Relaxed structures: amorphous SiO2/HfO2 with an oxide layer of 50% Al and 50% Te

Each slab has the added oxide between SiO2 below and HfO2 above. Learned potentials melted, quenched and relaxed it. DFT then relaxed only its middle, for up to 12 steps.

A slab (Al4Hf24O110Si24Te4), relaxed in r2SCAN:
166
Lattice="10.5 0 0 0 10.5 0 0 0 29" pbc="T T F"
O 3.533 9.895 5.133
O 1.272 0.677 5.222
O 3.287 2.171 5.189
O 3.229 7.18 5.483
O 9.991 2.781 5.576
Si 2.821 0.724 5.736
O 2.45 4.68 5.7
O 9.232 0.253 5.925
O 5.011 3.895 5.877
Si 0.002 1.269 5.983
O 7.404 2.807 6.033
Si 3.462 3.5 6.096
Si 3.416 8.642 6.164
Si 2.376 6.126 6.394
Si 8.826 3.444 6.504
O 8.62 5.064 6.603
O 0.836 6.633 6.556
Si 6.089 3.212 6.88
O 1.993 8.897 6.96
O 4.726 8.61 7.097
O 7.237 9.408 7.051
Si 8.752 9.887 7.225
O 3.221 0.674 7.343
O 6.768 6.92 7.297
O 9.786 8.64 7.397
O 0.48 1.343 7.543
Si 0.744 7.982 7.486
O 5.498 1.942 7.702
O 3.233 3.182 7.695
Si 7.53 5.58 7.719
Si 6.188 8.374 7.715
O 6.457 4.384 7.932
O 3.021 6.167 7.909
O 9.069 2.975 8.046
Si 3.953 1.817 8.244
O 8.807 0.345 8.544
Si 9.789 1.639 8.603
O 1.107 7.545 9.024
O 8.147 5.722 9.257
Si 2.614 6.877 9.307
O 6.118 8.503 9.343
O 3.615 8.063 9.673
O 3.667 1.753 9.783
O 10.373 1.838 10.08
Si 4.9 8.689 10.422
O 2.468 5.843 10.512
Si 7.809 4.938 10.675
O 8.482 3.438 10.781
O 0.346 4.39 10.765
O 6.212 4.627 10.763
O 4.831 10.248 10.792
O 1.59 9.528 11.014
Si 10.014 3.04 11.13
Te 10.471 8.61 11.107
Si 4.263 1.218 11.187
Si 1.246 5.48 11.521
O 5.521 2.156 11.582
O 0.511 6.918 11.847
O 5.073 7.952 11.854
Si 5.626 3.737 12.006
O 8.303 5.702 12.025
O 3.04 1.22 12.224
O 4.116 4.225 12.263
O 10.303 2.498 12.602
O 10.308 9.441 12.766
O 1.709 4.842 12.928
Hf 1.782 10.425 12.959
Te 7.4 10.485 12.987
O 6.557 3.946 13.285
Si 4.26 7.901 13.279
Si 3.273 4.913 13.449
O 3.463 6.524 13.404
O 3.134 9.074 13.461
Al 7.871 5.02 13.598
O 5.716 0.284 13.703
O 7.678 8.731 13.723
O 8.386 1.054 14.101
O 5.34 7.868 14.466
O 0.798 0.63 14.582
Hf 9.968 2.286 14.591
O 8.95 4.137 14.744
O 7.504 6.296 14.849
O 3.567 4.31 14.869
Si 6.91 7.85 14.881
Te 0.788 7.646 14.972
O 3.553 1.589 15.401
O 9.909 8.762 15.429
O 1.151 3.146 15.555
Te 4.855 0.283 15.702
O 0.096 6.115 15.844
Al 2.952 3.199 16.061
O 1.841 8.652 16.227
O 6.202 1.351 16.324
O 7.014 8.446 16.342
O 9.411 1.47 16.493
Al 0.738 4.583 16.466
Hf 8.318 5.112 16.604
Hf 0.193 10.386 16.567
O 7.213 3.702 17.222
O 2.264 4.818 17.185
O 9.866 4.167 17.467
Hf 7.657 1.795 17.796
O 3.451 2.644 17.787
O 8.628 6.687 17.846
O 4.335 10.074 17.763
O 1.85 0.262 17.865
O 9.626 9.594 17.892
O 3.706 6.939 18.012
Hf 2.72 8.705 18.157
Hf 7.902 8.654 18.184
O 7.081 10.454 18.45
Si 2.444 1.607 18.634
Al 2.254 5.777 18.674
O 1.262 7.416 18.722
O 1.154 2.384 19.097
O 5.945 1.893 19.244
O 5.892 5.03 19.181
O 6.136 8.348 19.334
Hf 4.788 3.443 19.42
O 8.702 2.056 19.487
Hf 10.088 3.504 19.518
Hf 5.001 6.745 19.534
Hf 9.934 6.702 19.515
Hf 5.314 10.343 19.473
O 0.838 5.146 19.558
O 3.475 1.358 19.886
O 3.446 5.128 19.902
O 8.812 5.073 20.016
O 8.778 8.293 19.993
O 3.611 8.722 19.95
O 4.724 3.32 21.581
O 9.976 3.315 21.597
O 4.725 6.822 21.577
O 9.976 6.817 21.598
O 4.723 10.323 21.581
O 9.975 10.313 21.595
O 2.199 3.32 21.779
O 7.45 3.323 21.786
O 2.196 6.82 21.774
O 7.452 6.825 21.786
O 2.196 10.317 21.776
O 7.448 10.326 21.787
Hf 3.315 1.57 22.062
Hf 8.566 1.573 22.081
Hf 3.314 5.072 22.061
Hf 8.567 5.073 22.082
Hf 3.314 8.57 22.059
Hf 8.566 8.576 22.08
Hf 0.736 3.317 23.176
Hf 5.976 3.324 23.169
Hf 0.734 6.818 23.176
Hf 5.976 6.825 23.166
Hf 0.734 10.316 23.175
Hf 5.975 10.325 23.169
O 4.685 1.576 23.537
O 4.684 5.077 23.536
O 4.684 8.574 23.533
O 1.886 1.566 23.594
O 7.127 1.576 23.604
O 9.944 1.567 23.55
O 1.882 5.071 23.594
O 7.124 5.075 23.599
O 9.939 5.065 23.555
O 1.883 8.565 23.594
O 7.124 8.576 23.6
O 9.939 8.573 23.553

A slab (Al4Hf24O110Si24Te4), relaxed in r2SCAN:
166
Lattice="10.5 0 0 0 10.5 0 0 0 29" pbc="T T F"
O 6.418 1.572 5.161
O 6.151 4.342 5.187
O 4.098 6.416 5.162
O 1.29 6.825 5.207
O 8.534 3.008 5.334
O 9.166 7.465 5.307
O 7.341 9.453 5.468
O 0.769 2.7 5.733
Si 6.956 3.012 5.731
O 6.619 6.899 5.739
O 4.811 10.078 5.726
O 10.021 4.987 5.796
Si 5.498 5.743 5.795
Si 6.309 0.128 5.921
Si 10.364 6.546 5.937
Si 2.75 7.057 5.901
Si 7.791 7.989 6.021
Si 9.867 3.431 6.142
O 2.774 8.665 6.132
O 2.642 0.963 6.191
Si 3.431 10.082 6.555
Si 2.055 2.389 6.689
O 3.116 3.634 6.71
O 5.06 5.32 7.301
O 2.64 6.227 7.295
O 6.863 2.955 7.364
O 6.517 0.387 7.506
O 10.346 6.828 7.548
O 8.091 8.083 7.629
O 9.66 3.035 7.716
Si 3.524 4.917 7.654
O 1.585 2.335 8.248
O 3.594 10.123 8.162
Si 6.589 1.735 8.391
Si 9.029 7.041 8.468
O 8.13 5.674 8.642
Si 0.243 2.874 8.95
O 5.18 2.023 9.141
O 3.422 4.715 9.234
O 7.59 1.154 9.594
Si 3.492 9.758 9.719
O 10.137 1.712 9.883
O 8.137 3.451 9.891
O 0.517 4.193 9.909
Si 7.531 4.905 9.937
O 5.93 4.83 10.026
O 9.212 7.623 9.971
O 2.395 8.647 10.093
O 4.983 9.185 10.111
Si 8.661 2.046 10.447
O 3.271 0.698 10.453
Si 4.408 4.696 10.534
Si 4.443 1.802 10.572
O 4.025 3.228 11.156
O 6.842 7.686 11.241
Te 6.487 9.531 11.192
O 8.153 5.558 11.272
O 1.073 6.545 11.289
Si 8.398 7.132 11.317
Si 1.828 8.062 11.528
O 5.537 1.224 11.634
O 3.956 5.741 11.618
Te 1.282 4.695 11.672
O 0.616 9.052 11.925
O 8.817 2.14 12.04
O 3.008 8.015 12.601
O 10.188 4.32 12.658
O 9.065 7.613 12.658
O 5.55 9.567 12.851
O 8.932 10.21 12.922
O 0.98 2.135 13.11
Si 9.976 2.693 13.133
Si 9.938 8.949 13.055
Si 5.248 0.684 13.21
Al 3.813 6.528 13.189
O 3.683 1 13.469
O 5.422 6.245 13.918
O 6.456 1.249 14.046
O 2.399 5.966 14.094
Al 8.15 0.807 14.156
O 0.138 8.537 14.444
O 9.142 2.347 14.491
Te 2.501 1.77 14.848
O 7.999 5.005 15.122
Hf 1.611 7.381 15.316
O 8.369 10.168 15.413
O 1.272 0.483 15.489
Te 6.47 6.085 15.478
O 3.222 8.367 15.812
O 3.673 0.95 16.093
O 5.583 4.595 16.146
Hf 9.901 10.246 16.482
Hf 8.82 3.896 16.696
O 0.954 8.86 16.8
O 0.992 6.273 16.873
Hf 2.747 9.882 17.047
O 9.601 1.505 17.34
O 0.261 3.731 17.309
O 7.379 2.947 17.66
O 3.381 4.478 17.845
Al 1.57 4.762 17.949
O 8.429 5.459 17.864
O 6.941 10.192 17.888
O 9.397 9.034 18.035
Hf 5.511 3.939 18.058
O 4.427 9.711 18.277
O 1.937 1.053 18.438
O 5.02 1.869 18.407
Hf 0.518 7.674 18.506
Si 5.644 0.306 18.637
O 5.594 5.806 18.726
Hf 0.209 2.117 18.881
O 2.025 8.885 18.995
O 1.722 6.099 19.19
O 1.648 3.438 19.447
Hf 8.055 9.411 19.489
Hf 3.237 2.205 19.583
Hf 3.65 5.785 19.611
Hf 7.628 5.965 19.626
Hf 7.772 2.314 19.738
O 7.001 7.796 19.697
O 9.457 3.441 19.867
O 6.823 4.005 19.899
Al 3.474 9.212 19.904
O 6.602 0.54 20.041
O 9.453 0.688 19.994
O 9.622 7.371 20.014
O 4.303 3.902 20.124
O 3.989 0.411 20.234
O 4.186 7.613 20.155
O 3.065 2.223 21.735
O 8.315 2.223 21.738
O 3.065 5.725 21.736
O 8.315 5.723 21.738
O 3.066 9.223 21.735
O 8.316 9.221 21.737
O 0.343 2.22 21.938
O 5.594 2.222 21.933
O 0.343 5.719 21.936
O 5.594 5.721 21.932
O 0.344 9.22 21.935
O 5.593 9.222 21.932
Hf 4.483 0.473 22.22
Hf 9.732 0.468 22.223
Hf 4.482 3.972 22.218
Hf 9.731 3.969 22.224
Hf 4.481 7.472 22.218
Hf 9.731 7.469 22.223
Hf 1.818 2.219 23.323
Hf 7.068 2.22 23.323
Hf 1.819 5.719 23.323
Hf 7.068 5.721 23.323
Hf 1.82 9.218 23.322
Hf 7.067 9.221 23.322
O 0.674 0.468 23.748
O 3.116 0.471 23.692
O 5.923 0.472 23.745
O 8.364 0.47 23.695
O 3.114 3.971 23.691
O 5.923 3.973 23.746
O 8.364 3.972 23.697
O 0.675 7.469 23.747
O 3.115 7.472 23.694
O 5.923 7.472 23.744
O 8.364 7.472 23.697
O 0.673 3.97 23.751

A slab (Al4Hf24O110Si24Te4), relaxed in r2SCAN:
166
Lattice="10.5 0 0 0 10.5 0 0 0 29" pbc="T T F"
O 2.559 4.74 5.095
O 4.433 6.752 5.108
O 5.259 4.156 5.164
O 10.474 4.151 5.431
Si 4.066 5.213 5.542
O 2.59 8.597 5.541
O 5.955 1.586 5.649
O 5.133 9.379 5.604
O 7.864 3.404 5.842
O 10.284 9.016 5.819
Si 4.122 8.143 5.947
Si 6.244 3.152 6.029
Si 1.242 4.993 6.046
O 0.971 6.608 6.077
O 7.634 10.082 6.105
Si 1.165 8.214 6.249
Si 6.064 0.06 6.263
Si 9.262 3.897 6.506
Si 8.955 9.348 6.745
O 3.843 5.244 7.141
O 9.126 5.378 7.148
O 8.441 7.936 7.319
O 4.256 7.725 7.546
O 5.896 3.523 7.574
O 1.379 4.453 7.598
O 9.848 2.943 7.721
O 5.434 0.229 7.762
O 1.408 8.662 7.782
O 6.817 6.023 7.922
Si 8.358 6.497 7.998
O 9.446 10.3 7.959
Si 3.867 6.323 8.335
Si 6.134 4.733 8.636
Si 0.545 3.571 8.695
O 2.536 6.585 9.139
O 3.407 0.962 9.25
Si 1.617 7.89 9.154
Si 4.844 0.242 9.253
O 4.86 5.501 9.317
O 1.34 2.406 9.447
O 0.171 7.311 9.431
Si 9.085 10.445 9.518
O 8.552 6.319 9.621
O 6.943 4.133 9.9
O 0.034 4.605 9.885
O 4.778 9.263 9.923
O 8.396 1.356 9.982
O 8.052 9.265 9.993
O 5.793 1.178 10.153
Si 10.02 6.102 10.268
O 2.126 8.889 10.291
Si 2.589 1.83 10.35
O 10.39 10.248 10.41
Si 7.119 1.345 11.009
Si 1.198 9.817 11.22
O 3.281 2.827 11.326
Si 4.774 8.559 11.394
O 1.976 0.704 11.462
Si 6.859 4.208 11.506
O 4.095 7.103 11.521
Si 7.622 9.113 11.564
O 6.334 8.192 11.698
O 10.298 6.544 11.801
O 6.995 2.646 11.97
O 7.316 0.135 12.065
O 8.284 4.791 12.147
O 5.567 4.904 12.108
O 8.743 8.515 12.515
O 0.819 8.955 12.53
O 4.173 9.539 12.501
Si 4.431 5.958 12.635
Si 10.165 7.832 12.796
O 3.026 5.328 13.074
Te 9.287 3.604 13.297
Te 2.35 2.204 13.476
O 0.199 4.706 13.756
O 5.143 6.621 13.954
O 3.866 1.278 14.12
Al 4.416 10.128 14.089
Al 1.858 5.081 14.317
O 10.187 7.407 14.337
O 1.099 1.064 14.419
O 6.042 9.694 14.659
O 8.224 4.013 14.766
O 2.367 3.505 14.952
O 3.807 8.992 15.434
Hf 5.431 7.745 15.487
O 9.186 10.203 15.522
O 1.732 6.301 15.564
Hf 0.502 0.296 16.13
Hf 7.377 10.234 16.096
Te 0.187 7.156 16.186
O 5.892 4.335 16.337
O 1.022 8.817 16.405
O 6.533 1.654 16.469
Te 4.368 3.278 16.512
O 7.115 8.203 16.518
Hf 7.718 3.436 16.611
O 9.317 2.216 16.729
O 2.602 0.6 16.799
Al 3.511 9.637 17.036
O 3.413 4.684 17.285
O 4.989 6.914 17.276
O 8.004 5.143 17.804
O 4.981 10.291 17.848
O 7.721 0.152 18.119
O 0.57 0.859 18.113
O 1.097 6.206 18.052
Hf 3.074 6.405 18.248
Al 6.087 1.289 18.333
O 4.526 2.371 18.288
Hf 6.884 6.905 18.318
O 3.206 8.512 18.419
Hf 2.469 1.586 18.619
Hf 9.317 1.634 18.712
O 7.342 2.678 18.732
O 8.489 7.94 18.85
O 1.757 3.296 19.006
O 9.76 3.31 19.622
O 6.051 8.315 19.628
Hf 0.796 4.853 19.715
Hf 7.988 4.412 19.778
Hf 4.49 9.54 19.772
Hf 7.834 9.48 19.803
O 6.455 5.713 19.95
O 2.936 0.448 20.109
O 6.042 0.452 20.076
O 2.637 5.848 20.083
O 9.346 0.327 20.201
O 9.529 5.714 20.222
O 0.877 4.473 21.841
O 4.378 4.473 21.842
O 7.879 4.473 21.84
O 0.878 9.722 21.843
O 4.377 9.722 21.843
O 7.88 9.722 21.843
O 0.878 1.747 22.035
O 4.378 1.748 22.037
O 7.875 1.748 22.035
O 0.877 6.999 22.033
O 4.378 6.999 22.037
O 7.877 6.998 22.035
Hf 2.627 0.633 22.326
Hf 6.127 0.633 22.326
Hf 9.626 0.633 22.325
Hf 2.627 5.884 22.324
Hf 6.127 5.884 22.324
Hf 9.627 5.883 22.324
Hf 0.878 3.219 23.424
Hf 4.378 3.22 23.425
Hf 7.877 3.22 23.425
Hf 0.878 8.469 23.425
Hf 4.378 8.469 23.427
Hf 7.879 8.469 23.427
O 9.627 2.072 23.848
O 2.626 4.513 23.798
O 6.129 4.513 23.798
O 9.626 4.513 23.798
O 2.627 7.321 23.85
O 9.628 7.321 23.849
O 2.627 9.763 23.801
O 6.127 9.762 23.8
O 9.628 9.764 23.8
O 2.628 2.072 23.851
O 6.127 2.071 23.853
O 6.128 7.321 23.852

A slab (Al4Hf24O110Si24Te4), relaxed in r2SCAN:
166
Lattice="10.5 0 0 0 10.5 0 0 0 29" pbc="T T F"
O 8.712 0.802 5.132
O 0.924 1.578 5.247
O 3.571 0.845 5.299
O 3.072 6.178 5.288
O 9.361 3.34 5.374
O 2.744 3.464 5.388
O 6.132 10.405 5.53
O 8.337 8.736 5.574
Si 9.87 1.815 5.712
O 0.664 5.128 5.696
Si 2.43 1.911 5.816
O 8.807 6.131 5.784
O 4.128 8.732 5.758
Si 2.249 4.91 5.936
Si 7.721 10.218 5.876
Si 9.651 4.77 6.118
Si 4.583 10.281 6.057
Si 3.612 7.319 6.344
Si 8.448 7.494 6.614
O 4.711 6.505 7.223
O 9.931 1.533 7.316
O 7.008 7.413 7.308
O 2.51 1.845 7.443
O 2.352 7.602 7.354
O 7.852 10.403 7.488
O 2.392 4.998 7.561
O 4.439 0.126 7.66
O 9.295 4.494 7.691
O 9.434 7.773 7.892
O 7.606 2.42 7.984
O 6.715 4.896 8.072
Si 6.062 6.389 8.083
Si 8.604 1.15 8.169
Si 7.96 3.932 8.443
Si 2.115 6.365 8.393
Si 3.667 1.329 8.462
O 4.771 2.489 8.838
O 0.645 6.319 9.085
Si 9.966 7.406 9.319
O 6.019 6.813 9.629
O 3.085 6.661 9.726
O 8.817 1.084 9.775
O 3.268 0.983 9.989
O 8.413 3.748 10.006
O 0.019 8.74 10.028
O 8.705 6.79 10.108
Si 4.57 1.927 10.45
Si 7.219 7.091 10.695
Si 8.909 2.397 10.756
O 7.113 8.767 10.916
O 5.703 0.87 10.995
O 4.366 8.671 11.097
O 10.477 2.431 11.2
Si 3.296 7.402 11.181
O 4.087 3.076 11.458
Si 0.543 8.965 11.549
O 1.866 8.02 11.673
O 0.991 0.006 11.755
O 1.777 4.536 11.758
O 7.06 6.175 11.951
Te 5.819 9.628 11.979
O 8.07 2.326 12.137
Si 0.651 1.467 12.337
Si 2.846 3.485 12.444
O 3.829 6.446 12.374
Te 0.151 5.307 12.473
O 9.894 8.548 12.581
O 2.043 2.125 12.829
O 7.826 10.489 13.189
O 10.061 1.262 13.544
Si 8.425 1.452 13.464
O 10.335 3.917 13.679
O 3.473 4.196 13.73
Al 7.101 6.378 13.687
Al 8.626 8.979 13.733
Si 4.092 5.722 13.846
O 0.886 6.392 13.788
O 7.107 8.137 13.758
O 5.62 5.689 14.211
O 8.606 5.819 14.357
O 7.784 2.1 14.791
O 3.247 6.428 15.036
Al 9.629 4.699 15.133
O 9.526 9.229 15.232
Te 4.727 9.143 15.318
Te 0.923 9.374 15.256
Al 1.584 6.26 15.393
O 3.014 9.348 16.028
O 5.513 0.161 16.13
O 0.641 4.956 16.137
Si 7.565 2.811 16.234
O 6.263 3.75 16.345
O 5.509 7.795 16.33
O 8.929 3.721 16.415
O 0.964 7.686 16.36
O 0.875 0.254 16.511
O 7.378 1.813 17.531
Hf 0.126 4.085 18.017
Hf 5.856 0.461 18.126
Hf 5.573 4.249 18.114
O 4.295 5.857 18.074
O 6.827 5.874 18.116
O 9.474 5.906 18.078
O 7.106 9.254 18.061
O 9.725 2.231 18.213
O 4.697 2.279 18.203
Hf 5.812 7.627 18.311
O 4.555 9.345 18.261
O 10.009 9.291 18.334
Hf 0.421 0.678 18.394
Hf 0.315 7.389 18.397
O 1.668 2.746 18.493
O 1.396 5.507 18.792
O 2.029 7.844 19.347
O 2.054 0.398 19.477
Hf 3.267 2.216 19.582
Hf 8.289 2.25 19.632
O 7.03 3.873 19.558
Hf 8.195 5.771 19.631
Hf 3.124 5.969 19.639
Hf 8.367 9.3 19.637
Hf 3.299 9.348 19.729
O 7.178 0.579 19.796
O 7.215 7.582 19.917
O 4.086 4.101 20.03
O 9.62 4.085 20.015
O 9.71 0.573 20.149
O 4.47 7.538 20.13
O 9.72 7.485 20.138
O 4.491 0.579 20.15
O 3.248 2.301 21.77
O 8.503 2.319 21.77
O 3.254 5.79 21.776
O 8.506 5.819 21.769
O 3.247 9.313 21.779
O 8.5 9.308 21.778
O 0.525 2.312 21.972
O 5.777 2.31 21.958
O 0.533 5.813 21.969
O 5.779 5.806 21.959
O 0.526 9.31 21.984
O 5.772 9.311 21.974
Hf 4.656 0.562 22.26
Hf 9.914 0.562 22.262
Hf 4.657 4.057 22.254
Hf 9.913 4.065 22.256
Hf 4.665 7.556 22.258
Hf 9.913 7.56 22.267
Hf 1.997 2.308 23.359
Hf 7.241 2.314 23.35
Hf 1.996 5.804 23.361
Hf 7.247 5.81 23.351
Hf 1.998 9.308 23.368
Hf 7.244 9.312 23.358
O 3.287 0.561 23.736
O 8.533 0.568 23.724
O 3.287 4.048 23.73
O 8.534 4.069 23.721
O 3.288 7.552 23.724
O 8.536 7.561 23.734
O 0.846 0.563 23.793
O 6.094 0.567 23.783
O 0.843 4.062 23.788
O 6.092 4.061 23.78
O 0.848 7.554 23.798
O 6.098 7.558 23.782

A slab (Al4Hf24O110Si24Te4), relaxed in r2SCAN:
166
Lattice="10.5 0 0 0 10.5 0 0 0 29" pbc="T T F"
O 4.519 5.859 5.091
O 6.736 7.377 5.231
O 4.384 8.617 5.193
O 4.951 3.143 5.426
O 5.227 0.574 5.628
O 8.844 5.83 5.569
Si 5.155 7.275 5.614
O 8.979 3.137 5.768
O 2.621 10.382 5.88
O 0.638 4.596 6.025
Si 4.517 4.554 6.082
Si 4.161 9.939 6.1
Si 8.043 7.101 6.165
O 9.036 8.365 6.227
O 8.569 0.456 6.274
O 1.422 2.11 6.335
Si 9.541 4.578 6.284
Si 5.426 1.963 6.443
Si 8.461 1.982 6.79
O 3.075 4.313 6.776
Si 1.598 0.597 6.916
Si 1.624 3.633 6.89
O 6.899 2.22 7.009
Si 9.264 9.726 7.064
O 0.322 10.137 7.109
O 5.689 4.797 7.189
O 5.017 7.252 7.241
O 7.51 6.721 7.663
O 4.37 9.854 7.739
O 4.508 1.939 7.797
O 9.303 4.631 7.918
Si 6.006 6.187 7.962
O 9.339 2.092 8.171
O 2.257 0.732 8.394
O 1.1 3.578 8.443
O 8.564 9.489 8.531
Si 3.866 0.668 8.581
Si 10.008 3.449 8.803
O 5.525 5.972 9.523
O 4.395 0.634 10.057
Si 8.946 9.452 10.099
O 9.95 3.544 10.406
O 9.034 7.881 10.505
O 10.404 10.052 10.536
O 4.069 3.966 10.764
Si 4.649 5.503 10.835
O 7.676 10.161 10.863
O 3.397 6.479 11.162
O 8.087 5.655 11.544
Si 3.943 0.313 11.56
O 1.778 2.955 11.62
Si 0.496 3.94 11.618
O 0.984 5.455 11.594
O 1.329 8.004 11.587
O 2.425 10.289 11.555
Si 0.966 9.57 11.718
Si 8.436 7.211 11.826
Si 3.352 3.176 12.003
O 5.596 5.478 12.146
Si 2.034 6.632 12.074
Si 6.778 9.65 12.149
O 5.145 9.843 12.095
O 7.094 8.06 12.232
O 4.007 1.731 12.332
Si 7.049 5.108 12.683
Te 8.684 2.27 12.825
O 7.209 3.477 12.845
O 10.053 3.621 12.939
O 9.505 7.244 13.065
O 0.205 9.901 13.113
O 3.508 4.052 13.347
O 7.323 10.488 13.412
O 2.283 6.553 13.656
O 7.386 5.887 14.047
O 2.47 9.956 14.46
O 8.709 1.908 14.622
Al 0.806 9.456 14.707
Si 3.487 3.768 14.947
Te 8.991 6.756 14.853
O 8.107 8.351 15.135
O 4.897 2.952 15.236
Te 4.128 9.66 15.227
Hf 8.371 10.357 15.177
O 2.174 2.941 15.293
O 0.514 7.79 15.291
Hf 2.144 6.631 15.711
O 3.539 5.096 15.893
O 3.623 8.016 15.927
O 10.282 10.289 15.869
O 7.011 4.658 16.377
Te 6.283 2.98 16.517
O 0.558 5.037 16.509
O 3.865 0.348 16.637
O 7.165 0.293 16.566
Al 1.202 3.333 16.676
O 0.339 1.985 17.316
O 2.32 6.58 17.787
O 8.704 6.576 17.769
Al 10.124 5.497 17.949
Hf 0.201 0.103 17.99
O 2.335 3.735 18.029
O 1.866 9.2 18.016
O 5.363 3.661 18.098
O 5.454 6.372 18.115
O 8.982 9.226 18.063
O 8.987 4.146 18.294
Hf 3.741 5.263 18.372
Hf 7.199 5.34 18.437
O 5.457 9.418 18.401
Hf 3.538 10.414 18.597
Hf 7.331 10.426 18.554
O 9.192 0.928 19.115
O 1.727 0.836 19.207
O 6.831 1.72 19.268
O 0.188 6.507 19.331
O 4.092 1.58 19.517
Hf 1.88 7.765 19.507
Hf 9.027 7.861 19.548
Hf 2.138 2.671 19.71
Hf 8.861 2.757 19.71
Hf 5.427 7.796 19.659
Al 5.435 2.759 19.856
O 3.662 6.63 19.882
O 7.246 6.735 19.878
O 3.863 3.967 20.131
O 7.083 3.989 20.116
O 0.218 9.011 20.099
O 3.622 9.095 20.124
O 0.267 3.482 20.152
O 7.301 9.176 20.151
O 1.984 2.689 21.792
O 5.477 2.687 21.793
O 8.971 2.686 21.794
O 1.981 7.945 21.767
O 5.474 7.94 21.771
O 8.973 7.942 21.768
O 1.981 5.215 21.977
O 5.476 5.213 21.987
O 8.977 5.212 21.983
O 1.983 10.472 21.965
O 5.486 10.47 21.968
O 8.981 10.47 21.966
Hf 0.232 9.355 22.245
Hf 3.733 9.353 22.247
Hf 7.231 9.352 22.25
Hf 0.229 4.101 22.275
Hf 3.728 4.097 22.279
Hf 7.226 4.099 22.28
Hf 1.984 1.431 23.369
Hf 5.484 1.431 23.372
Hf 8.981 1.431 23.371
Hf 1.98 6.693 23.356
Hf 5.477 6.693 23.363
Hf 8.978 6.693 23.358
O 0.23 2.726 23.744
O 0.228 7.985 23.717
O 3.726 7.985 23.724
O 7.226 7.986 23.726
O 0.233 0.283 23.784
O 3.734 0.281 23.784
O 7.235 0.282 23.789
O 3.73 2.725 23.754
O 7.226 2.727 23.755
O 0.231 5.545 23.792
O 3.725 5.543 23.799
O 7.229 5.546 23.798
